Relaxed structures from a DFT study of these cases:
- a regular Si-Si bond with added 2 F near the interface of SiO2 on Si(001) (model 2)
- a regular Si-Si bond near the interface of SiO2 on Si(001) (model 2)

They can include metastable forms and reference structures, such as a clean host or a free molecule. Learned potentials proposed many of the starting structures, and made any amorphous part.

A periodic cell (F2H6O84Si167, charge +1, net moment 1 μB), relaxed in r2SCAN:
259
Lattice="12.1738 0 0 0 12.1738 0 0.0833 -0.0539 29.9199" pbc="T T T"
H 12.125 8.178 0.059
Si 9.067 6.948 0.201
Si 7.027 10.75 0.523
Si 4.105 5.24 0.654
O 7.85 7.931 0.659
Si 0.932 0.409 0.809
O 8.6 5.573 0.92
H 3.527 1.231 1.093
Si 10.064 3.006 1.082
O 3.837 6.786 1.055
Si 11.159 7.753 1.086
O 2.034 11.417 1.143
Si 4.913 1.758 1.199
Si 0.026 4.095 1.209
Si 10.905 11.644 1.25
Si 7.306 8.845 1.922
O 2.965 9.089 1.892
Si 6.14 0.049 2.198
Si 8.727 4.585 2.219
Si 1.128 2.331 2.292
Si 4.732 3.751 2.359
Si 3.525 7.639 2.409
Si 9.909 1.145 2.474
Si 12.044 6.061 2.457
Si 10.978 9.651 2.455
Si 2.5 10.558 2.451
Si 6.73 4.268 3.525
Si 5.578 7.993 3.499
Si 7.917 0.66 3.628
Si 9.015 9.187 3.617
Si 4.347 11.492 3.607
Si 2.953 2.997 3.67
Si 1.776 6.662 3.706
Si 10.261 5.451 3.814
Si 0.615 10.219 3.825
Si 11.636 1.81 3.865
Si 6.117 6.12 4.888
Si 3.667 1.154 4.97
Si 7.295 2.474 4.985
Si 2.381 4.823 5.046
Si 9.621 7.343 5.03
Si 4.92 9.702 5.003
Si 8.472 10.992 5.009
Si 0.029 12.1 5.122
Si 10.96 3.648 5.152
Si 1.201 8.419 5.157
Si 5.474 1.826 6.345
Si 4.273 5.477 6.301
Si 1.879 0.561 6.408
Si 9.097 3.03 6.421
Si 7.837 6.702 6.402
Si 11.472 7.885 6.427
Si 3.077 9.087 6.392
Si 6.685 10.355 6.396
Si 10.316 11.541 6.399
Si 0.6 4.262 6.482
Si 6.077 0.001 7.731
Si 4.862 3.656 7.707
Si 3.654 7.265 7.737
Si 9.726 1.191 7.764
Si 1.23 2.385 7.769
Si 8.489 4.871 7.755
Si 12.123 6.085 7.805
Si 7.261 8.53 7.765
Si 10.906 9.724 7.773
Si 2.451 10.905 7.761
Si 7.91 0.565 9.105
Si 11.568 1.776 9.132
Si 3.041 3.044 9.106
Si 6.668 4.244 9.11
Si 1.797 6.726 9.114
Si 5.433 7.92 9.12
Si 9.084 9.122 9.134
Si 0.584 10.341 9.104
Si 4.264 11.565 9.097
Si 10.297 5.464 9.152
Si 7.271 2.374 10.436
Si 2.399 4.88 10.445
Si 6.077 6.096 10.45
Si 3.636 1.192 10.459
Si 10.935 3.609 10.467
Si 9.706 7.314 10.493
Si 1.17 8.544 10.496
Si 4.845 9.756 10.482
Si 8.521 10.942 10.516
Si 12.166 12.12 10.531
Si 5.462 1.757 11.818
Si 9.095 2.941 11.787
Si 0.566 4.294 11.821
Si 4.237 5.486 11.777
Si 7.874 6.722 11.836
Si 2.985 9.223 11.825
Si 6.676 10.358 11.843
Si 1.841 0.587 11.866
Si 11.504 7.955 11.874
Si 10.355 11.486 11.931
Si 8.433 4.786 13.043
Si 1.223 2.462 13.134
Si 4.846 3.615 13.086
Si 3.606 7.352 13.061
Si 9.715 1.157 13.23
Si 12.044 6.103 13.188
Si 7.314 8.576 13.221
Si 2.429 10.975 13.341
Si 6.037 12.128 13.258
Si 10.934 9.681 13.412
Si 6.646 4.201 14.44
Si 1.779 6.787 14.389
Si 5.404 7.976 14.42
Si 11.59 1.865 14.487
Si 3.067 3.035 14.476
Si 10.137 5.409 14.464
Si 7.873 0.532 14.602
Si 9.047 9.118 14.794
Si 0.623 10.395 14.782
Si 4.287 11.508 14.756
Si 2.515 4.985 15.644
Si 6.041 6.109 15.642
Si 7.391 2.463 15.838
Si 10.952 3.685 15.829
Si 9.024 6.947 15.889
F 11.226 7.563 15.912
Si 12.169 0.197 16.029
Si 3.681 1.298 15.954
Si 1.606 8.544 15.977
Si 5.04 9.605 16.114
Si 8.528 11.028 16.18
O 7.468 6.613 16.292
Si 0.647 4.535 16.971
Si 4.137 6.008 17.024
Si 5.577 1.999 17.201
Si 9.337 2.64 17.195
Si 12.178 7.513 17.239
Si 10.128 0.327 17.259
Si 1.822 0.934 17.349
Si 3.495 8.3 17.323
F 9.612 6.609 17.351
Si 6.867 9.987 17.574
O 0.258 5.985 17.689
O 5.325 3.338 18.089
O 6.048 0.855 18.241
H 2.191 11.97 18.229
O 11.41 8.259 18.414
Si 1.484 3.015 18.514
O 9.106 3.382 18.656
Si 4.286 4.409 18.713
O 3.129 8.579 18.904
Si 6.058 11.621 19.027
O 2.907 3.62 19.059
O 9.938 10.224 19.177
Si 7.372 8.413 19.399
Si 10.516 11.713 19.422
O 6.353 7.132 19.501
O 8.93 7.911 19.531
Si 10.337 8.71 19.524
O 4.563 11.385 19.619
O 0.473 2.942 19.775
O 12.091 11.736 19.859
O 4.912 4.981 20.084
Si 8.909 3.228 20.262
O 7.095 11.72 20.27
O 7.897 2.004 20.539
Si 3.032 8.368 20.513
H 7.077 9.235 20.593
O 9.674 0.112 20.683
Si 5.455 6.394 20.654
O 2.363 0.068 20.791
O 1.539 7.896 20.916
O 11.126 8.716 20.918
O 10.33 2.902 20.954
O 8.271 4.525 20.993
O 4.173 7.324 21.007
Si 3.689 11.313 20.976
Si 8.138 0.492 21.055
Si 0.789 -0.033 21.179
Si 11.913 2.776 21.199
O 3.274 9.78 21.239
Si 0.122 7.928 21.705
O 0.202 1.344 21.782
O 11.769 6.407 21.791
O 6.355 6.021 21.95
O 4.591 11.781 22.221
O 0.153 3.884 22.277
Si 7.372 4.807 22.326
O 0.695 11.008 22.298
H 7.95 0.354 22.5
O 6.602 3.44 22.757
Si 12.044 5.317 22.94
O 0.204 8.646 23.163
O 8.274 5.231 23.606
Si 0.092 10.218 23.555
O 1.187 5.803 23.717
Si 4.626 0.039 23.774
O 4.987 1.606 23.784
O 10.743 10.73 23.775
O 10.843 5.329 24.003
Si 6.149 2.662 24.107
O 3.17 11.928 24.422
Si 9.468 4.796 24.617
O 5.741 11.415 24.613
O 9.605 3.181 24.721
O 7.378 1.862 24.813
O 8.236 10.65 24.76
O 5.617 6.37 24.947
O 6.348 8.892 24.94
O 0.988 10.511 24.877
O 3.264 5.192 25.014
Si 9.76 11.096 25.01
O 5.547 3.761 25.117
O 9.71 0.54 25.213
Si 1.681 5.397 25.185
Si 6.755 10.404 25.334
Si 8.882 1.92 25.424
Si 4.772 5.109 25.503
Si 2.414 10.99 25.491
O 0.992 3.972 25.591
Si 6.074 7.614 25.87
O 3.338 9.716 25.872
O 9.245 5.451 26.085
O 1.314 6.607 26.204
O 10.334 10.182 26.214
O 2.92 2.449 26.584
O 7.411 7.248 26.702
O 0.462 1.552 26.809
Si 1.382 2.91 26.759
O 4.893 7.926 26.931
O 2.175 11.758 26.892
O 8.804 2.232 27.008
O 6.693 10.55 26.968
O 4.751 5.188 27.121
H 3.634 2.689 27.184
Si 8.303 6.028 27.265
Si 3.754 9.005 27.276
O 12.043 8.501 27.492
Si 1.119 7.432 27.585
Si 11.15 9.872 27.561
Si 0.918 0.231 27.666
O 7.327 4.825 27.767
O 2.453 8.299 27.924
O 12.025 11.207 27.856
O 5.445 2.937 28.078
O 1.119 3.704 28.13
O 5.519 0.307 28.248
Si 5.79 4.528 28.152
O 4.431 10.069 28.31
Si 5.844 10.88 28.335
O 9.289 0.146 28.483
Si 8.891 1.719 28.519
O 9.169 6.6 28.517
O 0.942 6.291 28.743
O 10.02 9.781 28.75
Si 5.879 1.686 29.024
O 1.276 0.75 29.166
O 7.472 1.826 29.283
Si 1.317 4.789 29.285
O 9.895 2.637 29.394
O 5.502 5.136 29.616
Si 9.399 11.086 29.564
O 2.889 4.697 29.735

A periodic cell (F2H6O84Si167), relaxed in r2SCAN:
259
Lattice="12.1738 0 0 0 12.1738 0 0.0833 -0.0539 29.9199" pbc="T T T"
H 12.108 8.169 0.067
Si 9.056 6.94 0.207
Si 7.024 10.741 0.545
Si 4.093 5.227 0.667
O 7.836 7.923 0.659
Si 0.918 0.403 0.835
O 8.588 5.564 0.923
H 3.516 1.217 1.093
Si 10.05 3 1.101
O 3.822 6.774 1.058
Si 11.146 7.745 1.098
O 2.022 11.409 1.149
Si 4.899 1.747 1.214
Si 0.013 4.088 1.232
Si 10.893 11.637 1.268
Si 7.296 8.827 1.938
O 2.956 9.079 1.888
Si 6.126 0.039 2.215
Si 8.712 4.58 2.229
Si 1.112 2.323 2.315
Si 4.714 3.739 2.373
Si 3.511 7.629 2.415
Si 9.894 1.14 2.489
Si 12.029 6.056 2.473
Si 10.967 9.644 2.469
Si 2.488 10.545 2.458
Si 6.715 4.255 3.535
Si 5.561 7.98 3.503
Si 7.902 0.648 3.643
Si 9.005 9.173 3.624
Si 4.328 11.477 3.616
Si 2.937 2.987 3.689
Si 1.769 6.657 3.711
Si 10.244 5.444 3.825
Si 0.609 10.206 3.832
Si 11.617 1.799 3.884
Si 6.097 6.104 4.898
Si 3.648 1.14 4.981
Si 7.277 2.462 4.998
Si 9.605 7.332 5.048
Si 4.908 9.691 5.016
Si 8.459 10.977 5.021
Si 2.36 4.817 5.057
Si 0.015 12.089 5.131
Si 10.937 3.64 5.165
Si 1.188 8.409 5.17
Si 4.257 5.454 6.315
Si 1.858 0.543 6.42
Si 5.454 1.807 6.358
Si 9.078 3.016 6.436
Si 7.822 6.68 6.406
Si 11.467 7.866 6.434
Si 3.069 9.068 6.402
Si 6.671 10.337 6.408
Si 10.302 11.523 6.407
Si 0.584 4.248 6.491
Si 6.062 -0.012 7.745
Si 4.836 3.631 7.728
Si 3.639 7.245 7.748
Si 9.709 1.175 7.771
Si 1.212 2.375 7.779
Si 8.461 4.852 7.774
Si 12.104 6.066 7.82
Si 7.238 8.503 7.77
Si 10.897 9.707 7.778
Si 2.438 10.892 7.766
Si 7.893 0.56 9.117
Si 11.553 1.758 9.137
Si 3.019 3.01 9.135
Si 6.643 4.223 9.13
Si 1.79 6.69 9.127
Si 5.421 7.89 9.134
Si 9.071 9.088 9.119
Si 0.577 10.308 9.113
Si 4.242 11.543 9.106
Si 10.286 5.433 9.161
Si 3.618 1.155 10.494
Si 7.257 2.367 10.47
Si 10.915 3.582 10.487
Si 2.385 4.852 10.473
Si 6.043 6.069 10.481
Si 9.69 7.288 10.49
Si 1.169 8.51 10.507
Si 4.805 9.733 10.478
Si 8.49 10.908 10.484
Si 12.161 12.102 10.521
Si 5.443 1.747 11.845
Si 9.083 2.939 11.827
Si 0.557 4.242 11.838
Si 4.213 5.46 11.829
Si 7.868 6.694 11.834
Si 6.633 10.352 11.806
Si 1.821 0.518 11.903
Si 11.501 7.901 11.869
Si 2.978 9.166 11.863
Si 10.329 11.45 11.87
Si 4.846 3.601 13.142
Si 8.467 4.811 13.107
Si 3.585 7.319 13.142
Si 9.664 1.08 13.191
Si 1.218 2.406 13.152
Si 12.056 6.062 13.202
Si 7.261 8.572 13.153
Si 10.937 9.672 13.343
Si 5.999 12.096 13.255
Si 2.383 10.885 13.399
Si 11.557 1.709 14.414
Si 3.061 2.991 14.512
Si 6.674 4.206 14.477
Si 10.212 5.396 14.544
Si 1.743 6.726 14.46
Si 5.434 7.934 14.455
Si 7.834 0.483 14.598
Si 9.018 9.166 14.629
Si 0.548 10.27 14.849
Si 4.256 11.467 14.761
Si 10.903 3.486 15.736
Si 2.507 4.934 15.698
Si 6.153 6.12 15.719
Si 7.371 2.42 15.831
Si 9.102 7.105 15.764
Si 12.133 0.108 16.023
Si 3.662 1.242 15.985
Si 1.3 8.342 16.142
Si 4.953 9.559 16.108
Si 8.48 10.959 16.155
O 7.64 6.605 16.332
Si 0.562 4.313 16.87
Si 4.17 6.01 17.042
F 9.886 7.492 17.105
Si 10.092 0.234 17.243
Si 5.572 1.962 17.206
Si 9.313 2.534 17.188
Si 3.375 8.285 17.335
Si 1.794 0.833 17.36
O 11.881 5.646 17.377
Si 6.802 9.927 17.566
Si 0.308 7.051 17.884
O 5.328 3.304 18.094
O 6.111 0.833 18.24
H 2.163 11.846 18.21
Si 1.467 2.931 18.497
O 9.116 3.287 18.654
Si 4.267 4.375 18.692
F 1.599 6.528 18.711
O 3.175 8.681 18.931
O 10.371 10.008 18.923
O 2.896 3.556 18.997
O 11.506 7.642 18.994
Si 6.045 11.593 19.011
Si 10.615 11.558 19.343
Si 7.319 8.393 19.429
O 6.352 7.065 19.497
O 4.546 11.448 19.615
O 8.894 7.984 19.657
Si 10.398 8.583 19.671
O 0.494 2.909 19.791
O 12.147 11.777 19.868
O 4.86 4.932 20.09
Si 8.926 3.111 20.258
O 7.067 11.614 20.27
O 7.985 1.836 20.543
Si 3.048 8.409 20.533
Si 5.421 6.345 20.639
H 6.922 9.188 20.611
O 9.662 11.951 20.599
O 2.387 0.065 20.847
Si 8.19 0.308 21.028
O 10.346 2.803 20.956
O 8.255 4.401 20.976
O 4.144 7.292 20.987
O 1.531 8.073 20.999
Si 3.731 11.336 21.003
O 11.04 8.83 21.136
Si 0.812 -0.027 21.216
Si 11.931 2.759 21.21
O 3.399 9.789 21.288
O 0.241 1.351 21.837
O 11.805 6.478 21.822
Si 0.118 8.019 21.795
O 6.343 5.954 21.922
O 0.121 3.922 22.246
O 4.634 11.834 22.24
Si 7.357 4.738 22.297
O 0.694 11.004 22.326
H 8.047 0.177 22.48
O 6.582 3.381 22.747
Si 12.038 5.347 22.938
O 0.229 8.67 23.285
O 8.261 5.179 23.573
Si 0.09 10.255 23.609
O 1.182 5.79 23.738
Si 4.632 0.047 23.804
O 10.738 10.765 23.802
O 4.963 1.616 23.866
O 10.821 5.345 23.986
Si 6.15 2.656 24.131
O 3.174 11.916 24.433
Si 9.455 4.791 24.604
O 5.744 11.419 24.644
O 9.617 3.18 24.739
O 7.387 1.86 24.825
O 8.235 10.655 24.796
O 0.967 10.586 24.934
O 3.26 5.161 25.022
O 5.588 6.389 24.953
O 6.343 8.898 24.958
Si 9.758 11.104 25.042
O 5.587 3.789 25.124
Si 1.679 5.38 25.202
O 9.71 0.545 25.253
Si 8.885 1.926 25.448
Si 6.753 10.405 25.365
Si 4.77 5.111 25.513
Si 2.416 11.012 25.528
O 0.978 3.961 25.606
Si 6.056 7.62 25.886
O 3.313 9.717 25.901
O 9.213 5.457 26.065
O 1.325 6.592 26.224
O 10.339 10.178 26.233
O 2.917 2.474 26.597
O 7.39 7.242 26.716
O 0.46 1.541 26.825
Si 1.371 2.906 26.78
O 4.879 7.932 26.948
O 2.204 11.784 26.931
O 8.796 2.243 27.029
O 6.687 10.538 26.997
O 4.749 5.187 27.13
H 3.619 2.665 27.227
Si 8.289 6.022 27.269
Si 3.74 9.007 27.302
O 12.039 8.487 27.5
Si 1.115 7.419 27.604
Si 11.155 9.864 27.58
Si 0.923 0.23 27.693
O 7.319 4.816 27.775
O 2.444 8.292 27.949
O 12.045 11.19 27.868
O 5.437 2.927 28.086
O 1.095 3.695 28.148
Si 5.782 4.519 28.163
O 5.515 0.301 28.263
O 4.42 10.069 28.334
Si 5.839 10.874 28.366
O 9.281 0.144 28.492
Si 8.885 1.717 28.538
O 9.161 6.59 28.518
O 0.932 6.278 28.759
O 10.021 9.781 28.763
Si 5.87 1.68 29.043
O 1.261 0.757 29.191
O 7.464 1.825 29.297
Si 1.303 4.776 29.308
O 9.889 2.633 29.41
O 5.492 5.123 29.627
Si 9.394 11.085 29.58
O 2.882 4.681 29.737

A periodic cell (F2H6O84Si167, charge +2), relaxed in r2SCAN:
259
Lattice="12.1738 0 0 0 12.1738 0 0.0833 -0.0539 29.9199" pbc="T T T"
H 12.133 8.172 0.063
Si 9.07 6.934 0.195
Si 7.025 10.742 0.513
Si 4.11 5.234 0.648
O 7.855 7.914 0.668
Si 0.935 0.401 0.804
O 8.609 5.556 0.915
H 3.53 1.223 1.096
Si 10.071 2.994 1.078
O 3.845 6.779 1.06
Si 11.159 7.741 1.081
O 2.034 11.408 1.147
Si 4.917 1.75 1.191
Si 0.033 4.085 1.201
Si 10.906 11.635 1.248
Si 7.306 8.84 1.914
O 2.962 9.079 1.903
Si 6.144 0.04 2.191
Si 8.732 4.573 2.216
Si 1.133 2.323 2.289
Si 4.737 3.742 2.353
Si 3.529 7.63 2.409
Si 9.91 1.132 2.474
Si 12.048 6.05 2.45
Si 10.975 9.638 2.45
Si 2.501 10.551 2.451
Si 6.733 4.258 3.521
Si 5.583 7.984 3.504
Si 7.918 0.651 3.627
Si 9.012 9.179 3.62
Si 4.354 11.486 3.605
Si 2.959 2.989 3.664
Si 1.773 6.648 3.706
Si 10.265 5.441 3.812
Si 0.608 10.212 3.827
Si 11.64 1.806 3.86
Si 6.122 6.11 4.886
Si 3.673 1.146 4.968
Si 7.298 2.466 4.983
Si 2.389 4.811 5.044
Si 9.624 7.332 5.026
Si 4.922 9.694 5.002
Si 8.473 10.983 5.011
Si 0.027 12.091 5.121
Si 10.966 3.641 5.152
Si 1.203 8.407 5.153
Si 5.478 1.821 6.345
Si 4.275 5.472 6.3
Si 1.882 0.559 6.403
Si 9.099 3.025 6.418
Si 7.835 6.697 6.404
Si 11.468 7.879 6.427
Si 3.074 9.083 6.391
Si 6.684 10.352 6.399
Si 10.317 11.537 6.403
Si 0.604 4.258 6.481
Si 6.078 -0.004 7.734
Si 4.868 3.651 7.705
Si 3.655 7.258 7.735
Si 9.729 1.187 7.764
Si 1.237 2.38 7.768
Si 8.496 4.865 7.752
Si 12.131 6.08 7.803
Si 7.262 8.523 7.764
Si 10.909 9.715 7.775
Si 2.449 10.898 7.76
Si 7.912 0.565 9.104
Si 11.573 1.776 9.127
Si 3.046 3.045 9.104
Si 6.669 4.244 9.107
Si 10.297 5.465 9.149
Si 1.796 6.728 9.113
Si 5.428 7.92 9.12
Si 9.081 9.122 9.137
Si 0.587 10.341 9.106
Si 4.263 11.566 9.097
Si 7.277 2.376 10.432
Si 2.404 4.879 10.441
Si 6.082 6.095 10.446
Si 3.64 1.192 10.46
Si 10.944 3.609 10.463
Si 9.71 7.31 10.494
Si 1.173 8.54 10.501
Si 4.844 9.752 10.486
Si 8.524 10.941 10.518
Si 12.17 12.119 10.529
Si 5.467 1.762 11.818
Si 9.099 2.946 11.783
Si 0.568 4.3 11.818
Si 4.236 5.491 11.774
Si 7.87 6.727 11.835
Si 2.982 9.23 11.832
Si 6.676 10.363 11.843
Si 1.843 0.594 11.864
Si 11.502 7.962 11.874
Si 10.36 11.49 11.928
Si 8.437 4.789 13.04
Si 1.231 2.467 13.132
Si 4.853 3.622 13.081
Si 3.613 7.352 13.066
Si 9.723 1.162 13.226
Si 12.049 6.106 13.186
Si 7.319 8.578 13.223
Si 2.43 10.982 13.344
Si 6.042 12.132 13.258
Si 10.937 9.686 13.414
Si 6.646 4.209 14.441
Si 1.774 6.798 14.391
Si 5.405 7.991 14.423
Si 11.595 1.874 14.486
Si 3.07 3.045 14.478
Si 10.138 5.417 14.461
Si 7.882 0.54 14.6
Si 9.051 9.129 14.795
Si 0.622 10.406 14.783
Si 4.293 11.517 14.755
Si 2.527 4.998 15.642
Si 6.047 6.119 15.643
Si 7.4 2.469 15.833
Si 10.96 3.696 15.825
Si 9.03 6.953 15.89
F 11.228 7.568 15.906
Si 12.172 0.207 16.031
Si 3.687 1.305 15.952
Si 1.608 8.554 15.978
Si 5.046 9.618 16.118
Si 8.532 11.037 16.186
O 7.473 6.622 16.289
Si 0.652 4.546 16.97
Si 4.141 6.022 17.025
Si 5.585 2.007 17.202
Si 9.341 2.651 17.198
Si 12.177 7.523 17.237
Si 10.133 0.337 17.267
Si 1.828 0.942 17.349
F 9.62 6.607 17.347
Si 3.498 8.314 17.325
Si 6.872 9.998 17.579
O 0.265 5.995 17.682
O 5.339 3.355 18.073
O 6.052 0.864 18.24
H 2.203 11.98 18.228
O 11.408 8.271 18.405
Si 1.494 3.023 18.515
O 9.105 3.399 18.65
Si 4.299 4.418 18.712
O 3.134 8.587 18.902
O 2.921 3.623 19.048
Si 6.06 11.632 19.032
O 9.938 10.231 19.174
Si 7.377 8.419 19.406
Si 10.519 11.718 19.432
O 6.355 7.142 19.501
O 8.934 7.916 19.523
Si 10.339 8.718 19.524
O 4.565 11.392 19.615
O 0.482 2.954 19.769
O 12.095 11.74 19.857
O 4.922 4.988 20.08
Si 8.913 3.237 20.259
O 7.1 11.727 20.271
O 7.902 2.009 20.525
Si 3.035 8.373 20.515
H 7.086 9.246 20.597
O 9.676 0.116 20.69
Si 5.46 6.401 20.657
O 2.366 0.072 20.784
O 10.336 2.904 20.937
O 1.541 7.901 20.908
O 11.132 8.723 20.914
O 8.276 4.531 20.993
O 4.175 7.327 21.004
Si 3.693 11.319 20.976
Si 8.14 0.502 21.058
Si 0.794 -0.028 21.179
Si 11.918 2.783 21.195
O 3.279 9.785 21.237
Si 0.126 7.932 21.703
O 0.207 1.351 21.773
O 11.772 6.412 21.786
O 6.361 6.025 21.95
O 4.595 11.788 22.219
O 0.154 3.89 22.271
Si 7.376 4.809 22.328
O 0.7 11.014 22.298
H 7.947 0.373 22.502
O 6.604 3.441 22.753
Si 12.046 5.322 22.937
O 0.212 8.649 23.159
O 8.277 5.23 23.608
Si 0.098 10.221 23.553
O 1.191 5.804 23.713
Si 4.63 0.042 23.774
O 4.991 1.607 23.784
O 10.748 10.73 23.772
O 10.846 5.332 24
Si 6.154 2.663 24.105
O 3.175 11.928 24.422
Si 9.474 4.795 24.615
O 5.746 11.415 24.61
O 9.614 3.18 24.72
O 7.385 1.863 24.808
O 8.241 10.648 24.756
O 5.619 6.369 24.942
O 6.351 8.89 24.934
O 0.992 10.512 24.877
O 3.267 5.183 25.01
Si 9.765 11.095 25.006
O 5.556 3.76 25.119
O 9.715 0.538 25.212
Si 1.685 5.391 25.18
Si 6.76 10.402 25.326
Si 8.888 1.918 25.42
Si 4.776 5.107 25.498
Si 2.419 10.987 25.489
O 0.995 3.967 25.587
Si 6.077 7.613 25.864
O 3.342 9.712 25.869
O 9.252 5.448 26.084
O 1.319 6.599 26.203
O 10.338 10.181 26.212
O 2.919 2.428 26.583
O 7.415 7.246 26.697
O 0.462 1.546 26.809
Si 1.385 2.902 26.752
O 4.899 7.924 26.929
O 2.178 11.751 26.893
O 8.806 2.227 27.006
O 6.697 10.546 26.963
O 4.752 5.185 27.119
H 3.64 2.7 27.16
Si 8.306 6.026 27.258
Si 3.757 8.999 27.27
O 12.047 8.495 27.492
Si 1.124 7.427 27.579
Si 11.156 9.866 27.555
Si 0.921 0.226 27.662
O 7.331 4.824 27.766
O 2.457 8.293 27.922
O 12.027 11.202 27.862
O 5.45 2.934 28.074
O 1.127 3.697 28.125
Si 5.794 4.526 28.145
O 5.521 0.303 28.244
O 4.432 10.064 28.309
Si 5.842 10.876 28.321
O 9.292 0.139 28.484
Si 8.893 1.711 28.514
O 9.171 6.597 28.514
O 0.945 6.287 28.743
O 10.025 9.771 28.748
Si 5.883 1.682 29.015
O 1.279 0.744 29.166
O 7.476 1.817 29.283
Si 1.322 4.785 29.275
O 9.899 2.624 29.395
O 5.506 5.13 29.614
Si 9.402 11.074 29.555
O 2.89 4.693 29.739
